Relaxed structures: Cs2PoBrCl5

Biaxial strain was applied to Cs2PoBrCl5 in the (100) plane. Positive strain is tensile. Indices refer to the conventional cell of the ordered crystal (I4mm). On the cubic axes of the simpler crystal in which Cl and Br aren't told apart, (100) is of the type {110}. The atoms and the rest of the lattice relaxed, so that the only stress is the imposed one.

Cs2PoBrCl5 (I4mm), relaxed in r2SCAN+D3(BJ)-ATM (our DFT code):
{"group": "I4mm", "cell": {"a": 7.545, "c": 10.574}, "sites": [["Br", "2a", 0, 0, 0.7414], ["Cl", "2a", 0, 0, 0.2493], ["Cl", "8c", 0.2447, 0.2447, 0.0011], ["Cs", "4b", 0, 0.5, 0.2517], ["Po", "2a", 0, 0, 0.0017]]}

Cs2PoBrCl5 (I4mm), relaxed in LDA (CP2K):
{"group": "I4mm", "cell": {"a": 7.303, "c": 10.224}, "sites": [["Br", "2a", 0, 0, 0.7331], ["Cl", "2a", 0, 0, 0.2584], ["Cl", "8c", 0.247, 0.247, 0.5007], ["Cs", "4b", 0, 0.5, 0.2518], ["Po", "2a", 0, 0, 0.0022]]}

Cs2PoBrCl5 (I4mm), +1% biaxial strain in the (100) plane, relaxed in r2SCAN (our DFT code):
{"group": "Imm2", "cell": {"a": 7.58, "b": 7.703, "c": 10.797}, "sites": [["Br", "2a", 0, 0, 0.7454], ["Cl", "2a", 0, 0, 0.2441], ["Cl", "8e", 0.2435, 0.2405, 0.0014], ["Cs", "2b", 0, 0.5, 0.2506], ["Cs", "2b", 0, 0.5, 0.7528], ["Po", "2a", 0, 0, 0.0015]]}

Cs2PoBrCl5 (I4mm), +1% biaxial strain in the (100) plane, relaxed in PBEsol (our DFT code):
{"group": "Imm2", "cell": {"a": 7.481, "b": 7.603, "c": 10.655}, "sites": [["Br", "2a", 0, 0, 0.257], ["Cl", "2a", 0, 0, 0.7537], ["Cl", "8e", 0.2458, 0.2427, 0.9986], ["Cs", "2b", 0, 0.5, 0.2471], ["Cs", "2b", 0, 0.5, 0.7492], ["Po", "2a", 0, 0, 0.9986]]}

Cs2PoBrCl5 (I4mm), +1% biaxial strain in the (100) plane, relaxed in LDA (CP2K):
{"group": "Imm2", "cell": {"a": 7.251, "b": 7.377, "c": 10.321}, "sites": [["Br", "2a", 0, 0, 0.7349], ["Cl", "2a", 0, 0, 0.256], ["Cl", "8e", 0.2459, 0.2488, 0.5008], ["Cs", "2b", 0, 0.5, 0.2503], ["Cs", "2b", 0, 0.5, 0.7536], ["Po", "2a", 0, 0, 0.002]]}

Cs2PoBrCl5 (I4mm), +2% biaxial strain in the (100) plane, relaxed in r2SCAN (our DFT code):
{"group": "Imm2", "cell": {"a": 7.544, "b": 7.779, "c": 10.904}, "sites": [["Br", "2a", 0, 0, 0.7474], ["Cl", "2a", 0, 0, 0.2418], ["Cl", "8e", 0.2444, 0.2385, 0.0015], ["Cs", "2b", 0, 0.5, 0.2496], ["Cs", "2b", 0, 0.5, 0.7538], ["Po", "2a", 0, 0, 0.0015]]}

Cs2PoBrCl5 (I4mm), +2% biaxial strain in the (100) plane, relaxed in PBEsol (our DFT code):
{"group": "Imm2", "cell": {"a": 7.444, "b": 7.679, "c": 10.761}, "sites": [["Br", "2a", 0, 0, 0.7451], ["Cl", "2a", 0, 0, 0.244], ["Cl", "8e", 0.2468, 0.2406, 0.0015], ["Cs", "2b", 0, 0.5, 0.2498], ["Cs", "2b", 0, 0.5, 0.7537], ["Po", "2a", 0, 0, 0.0014]]}

Cs2PoBrCl5 (I4mm), +2% biaxial strain in the (100) plane, relaxed in LDA (CP2K):
{"group": "Imm2", "cell": {"a": 7.208, "b": 7.45, "c": 10.424}, "sites": [["Br", "2a", 0, 0, 0.7369], ["Cl", "2a", 0, 0, 0.2537], ["Cl", "8e", 0.2448, 0.2506, 0.5009], ["Cs", "2b", 0, 0.5, 0.2491], ["Cs", "2b", 0, 0.5, 0.7548], ["Po", "2a", 0, 0, 0.0019]]}

Cs2PoBrCl5 (I4mm), +3% biaxial strain in the (100) plane, relaxed in r2SCAN (our DFT code):
{"group": "Imm2", "cell": {"a": 7.508, "b": 7.855, "c": 11.011}, "sites": [["Br", "2a", 0, 0, 0.7495], ["Cl", "2a", 0, 0, 0.2396], ["Cl", "8e", 0.2452, 0.2365, 0.0015], ["Cs", "2b", 0, 0.5, 0.2486], ["Cs", "2b", 0, 0.5, 0.7546], ["Po", "2a", 0, 0, 0.0015]]}

Cs2PoBrCl5 (I4mm), +3% biaxial strain in the (100) plane, relaxed in PBEsol (our DFT code):
{"group": "Imm2", "cell": {"a": 7.411, "b": 7.754, "c": 10.866}, "sites": [["Br", "2a", 0, 0, 0.7472], ["Cl", "2a", 0, 0, 0.2418], ["Cl", "8e", 0.2476, 0.2385, 0.0015], ["Cs", "2b", 0, 0.5, 0.249], ["Cs", "2b", 0, 0.5, 0.7544], ["Po", "2a", 0, 0, 0.0014]]}

Cs2PoBrCl5 (I4mm), +3% biaxial strain in the (100) plane, relaxed in r2SCAN+D3(BJ)-ATM (our DFT code):
{"group": "Imm2", "cell": {"a": 7.427, "b": 7.772, "c": 10.888}, "sites": [["Br", "2a", 0, 0, 0.7475], ["Cl", "2a", 0, 0, 0.2425], ["Cl", "8e", 0.2473, 0.2391, 0.0013], ["Cs", "2b", 0, 0.5, 0.248], ["Cs", "2b", 0, 0.5, 0.7551], ["Po", "2a", 0, 0, 0.0017]]}

Cs2PoBrCl5 (I4mm), +3% biaxial strain in the (100) plane, relaxed in LDA (CP2K):
{"group": "Imm2", "cell": {"a": 7.171, "b": 7.523, "c": 10.526}, "sites": [["Br", "2a", 0, 0, 0.7389], ["Cl", "2a", 0, 0, 0.2514], ["Cl", "8e", 0.2441, 0.2524, 0.5011], ["Cs", "2b", 0, 0.5, 0.2473], ["Cs", "2b", 0, 0.5, 0.7561], ["Po", "2a", 0, 0, 0.0018]]}

Cs2PoBrCl5 (I4mm), +3% biaxial strain in the (100) plane, other dimensions held, relaxed in r2SCAN (our DFT code):
{"group": "Imm2", "cell": {"a": 7.626, "b": 7.855, "c": 11.011}, "sites": [["Br", "2a", 0, 0, 0.7494], ["Cl", "2a", 0, 0, 0.2395], ["Cl", "8e", 0.2421, 0.2362, 0.0016], ["Cs", "2b", 0, 0.5, 0.2498], ["Cs", "2b", 0, 0.5, 0.7533], ["Po", "2a", 0, 0, 0.0014]]}

Cs2PoBrCl5 (I4mm), +3% biaxial strain in the (100) plane, other dimensions held, relaxed in PBEsol (our DFT code):
{"group": "Imm2", "cell": {"a": 7.528, "b": 7.754, "c": 10.866}, "sites": [["Br", "2a", 0, 0, 0.7472], ["Cl", "2a", 0, 0, 0.2417], ["Cl", "8e", 0.2444, 0.2383, 0.0016], ["Cs", "2b", 0, 0.5, 0.2501], ["Cs", "2b", 0, 0.5, 0.7532], ["Po", "2a", 0, 0, 0.0014]]}

Cs2PoBrCl5 (I4mm), +3% biaxial strain in the (100) plane, other dimensions held, relaxed in LDA (CP2K):
{"group": "Imm2", "cell": {"a": 7.304, "b": 7.523, "c": 10.526}, "sites": [["Br", "2a", 0, 0, 0.7387], ["Cl", "2a", 0, 0, 0.2512], ["Cl", "8e", 0.2475, 0.253, 0.5013], ["Cs", "2b", 0, 0.5, 0.2491], ["Cs", "2b", 0, 0.5, 0.7541], ["Po", "2a", 0, 0, 0.0018]]}
